Relaxed surfaces of Ba2PdGa (R3m)

Miller indices refer to the conventional cell with roughly a = 4.6 Å, c = 25.7 Å. A slab's termination, or an adsorbate's site, needn't be the most stable one. Unless it was free, the lattice is the bulk crystal's, which may come from another functional.

A (0001) slab (2 Ba, 1 Ga and 1 Pd atoms), relaxed in RPBE:
4
Lattice="4.5109 0 0 -2.2554 3.9066 0 0 0 20.2218" pbc="T T F"
Ba 0 0 7.95
Pd 2.255 1.302 10.109
Ga 0 2.604 10.111
Ba 0 0 12.271

A (0001) slab with H added as an adsorbate (6 Ba, 3 Ga, 1 H and 3 Pd atoms), relaxed in RPBE with the first 9 atoms held:
13
Lattice="0 7.8131 0 -6.7663 3.9066 0 0 0 20.2218" pbc="T T F"
Ba 0 0 6.7
Ba -2.255 3.907 6.7
Ba -4.511 7.813 6.7
Pd -2.255 1.302 8.859
Ga -4.511 2.604 8.861
Ga 0 2.604 8.861
Pd -4.511 5.209 8.859
Pd 0 5.209 8.859
Ga -2.255 6.511 8.861
Ba -2.255 4.041 11.122
Ba -4.395 7.746 11.121
Ba -0.116 7.746 11.122
H -2.255 6.511 12.217

A (0001) slab with H added as an adsorbate (6 Ba, 3 Ga, 1 H and 3 Pd atoms), relaxed in RPBE with the first 9 atoms held:
13
Lattice="0 7.8131 0 -6.7663 3.9066 0 0 0 20.2218" pbc="T T F"
Ba 0 0 6.7
Ba -2.255 3.907 6.7
Ba -4.511 7.813 6.7
Pd -2.255 1.302 8.859
Ga -4.511 2.604 8.861
Ga 0 2.604 8.861
Pd -4.511 5.209 8.859
Pd 0 5.209 8.859
Ga -2.255 6.511 8.861
Ba -0.132 0.076 11.139
Ba -2.255 3.754 11.139
Ba -4.378 7.89 11.139
H -2.255 1.302 12.304

A (0001) slab with H added as an adsorbate (6 Ba, 3 Ga, 1 H and 3 Pd atoms), relaxed in RPBE with the first 9 atoms held:
13
Lattice="0 7.8131 0 -6.7663 3.9066 0 0 0 20.2218" pbc="T T F"
Ba 0 0 6.7
Ba -2.255 3.907 6.7
Ba -4.511 7.813 6.7
Pd -2.255 1.302 8.859
Ga -4.511 2.604 8.861
Ga 0 2.604 8.861
Pd -4.511 5.209 8.859
Pd 0 5.209 8.859
Ga -2.255 6.511 8.861
H -4.511 2.604 10.828
Ba -6.73 3.886 11.021
Ba -2.292 3.886 11.021
Ba -4.511 7.855 11.021
